Relaxed structures from a DFT study of gaseous Ni(CO)3; name: tricarbonylnickel

They can include metastable forms and fragments. An ion may have rearranged or come apart. Learned potentials proposed many of the starting structures.

The cation of Ni(CO)3 (3 C, 1 Ni and 3 O atoms, charge +1, doublet), relaxed in ωB97X-D3(BJ):
7
pbc="F F F"
Ni 0.174 0.164 -0.341
C 0.878 -1.424 -1.258
O 1.277 -2.334 -1.766
C -0.158 2.085 -0.1
O -0.348 3.174 0.051
C -0.672 -0.612 1.253
O -1.151 -1.053 2.161

The anion of Ni(CO)3 (3 C, 1 Ni and 3 O atoms, charge -1, doublet), relaxed in ωB97X-D3(BJ):
7
pbc="F F F"
Ni 0.001 -0.001 -0.003
C 1.011 -1.434 0.228
O 1.673 -2.374 0.381
C -1.71 -0.046 0.441
O -2.833 -0.074 0.731
C 0.701 1.478 -0.67
O 1.157 2.45 -1.108
